Relaxed crystal structures

Tl3InSe3 (P-1), relaxed in r2SCAN+rVV10:
{"group": "P-1", "cell": {"a": 7.172, "b": 7.592, "c": 9.743, "alpha": 102.93, "beta": 87.64, "gamma": 125.33}, "sites": [["In", "2i", 0.1561, 0.179, 0.1662], ["Se", "2i", 0.7621, 0.7803, 0.0961], ["Se", "2i", 0.1722, 0.5159, 0.3112], ["Se", "2i", 0.445, 0.1367, 0.2732], ["Tl", "2i", 0.7148, 0.2895, 0.9738], ["Tl", "2i", 0.6657, -0.0582, 0.4044], ["Tl", "2i", 0.8151, 0.5997, 0.4007]]}

CsCuSe4 (P212121), relaxed in r2SCAN+rVV10:
{"group": "P2_12_12_1", "cell": {"a": 4.985, "b": 8.853, "c": 16.415}, "sites": [["Cs", "4a", 0.4013, 0.6236, 0.1434], ["Cu", "4a", 0.6328, 0.1315, 0.0469], ["Se", "4a", 0.9369, 0.3327, 0.0823], ["Se", "4a", 0.2984, 0.195, 0.1492], ["Se", "4a", 0.0579, 0.9784, 0.197], ["Se", "4a", 0.8545, 0.9008, 0.0758]]}

TlCuSe4 (P212121), relaxed in r2SCAN+rVV10:
{"group": "P2_12_12_1", "cell": {"a": 5.481, "b": 8.56, "c": 12.653}, "sites": [["Tl", "4a", 0.1756, 0.0469, 0.3421], ["Cu", "4a", 0.0189, 0.1394, 0.0721], ["Se", "4a", 0.0802, 0.5893, 0.9232], ["Se", "4a", 0.1506, 0.6856, 0.6021], ["Se", "4a", 0.1459, 0.3587, 0.8184], ["Se", "4a", 0.1531, 0.8751, 0.1043]]}

CsCu3Se2 (C2/m), relaxed in r2SCAN+rVV10:
{"group": "C2/m", "cell": {"a": 15.199, "b": 4.003, "c": 8.867, "beta": 110.12}, "sites": [["Cs", "4i", 0.1405, 0, 0.044], ["Cu", "4i", 0.0586, 0, 0.4144], ["Cu", "4i", 0.5822, 0, 0.6135], ["Cu", "4i", 0.6892, 0, 0.4507], ["Se", "4i", 0.1908, 0, 0.6659], ["Se", "4i", 0.5268, 0, 0.2485]]}

TlCuSe4 (P212121), relaxed in r2SCAN+rVV10:
{"group": "P2_12_12_1", "cell": {"a": 4.924, "b": 8.025, "c": 15.709}, "sites": [["Tl", "4a", 0.4215, 0.6013, 0.1503], ["Cu", "4a", 0.6181, 0.113, 0.0442], ["Se", "4a", 0.9217, 0.3285, 0.0888], ["Se", "4a", 0.2851, 0.1629, 0.1541], ["Se", "4a", 0.0358, 0.921, 0.1954], ["Se", "4a", 0.8215, 0.8487, 0.0651]]}

TlCuSe4 (Pna21), relaxed in r2SCAN+rVV10:
{"group": "Pna2_1", "cell": {"a": 12.417, "b": 8.894, "c": 5.517}, "sites": [["Tl", "4a", 0.162, 0.3374, 0.78], ["Cu", "4a", 0.069, 0.8877, 0.1078], ["Se", "4a", 0.0618, 0.6761, 0.6589], ["Se", "4a", 0.1068, 0.0572, 0.4332], ["Se", "4a", 0.1772, 0.8879, 0.7379], ["Se", "4a", 0.1045, 0.6336, 0.244]]}

TlCuSe4 (P21/c), relaxed in r2SCAN+rVV10:
{"group": "P2_1/c", "cell": {"a": 8.516, "b": 5.531, "c": 13.109, "beta": 106.25}, "sites": [["Tl", "4e", 0.7578, 0.325, 0.9084], ["Cu", "4e", 0.1422, 0.5284, 0.8265], ["Se", "4e", 0.3783, 0.0787, 0.8256], ["Se", "4e", 0.9799, 0.8637, 0.8499], ["Se", "4e", 0.1907, 0.1544, 0.9303], ["Se", "4e", 0.4209, 0.6606, 0.8612]]}
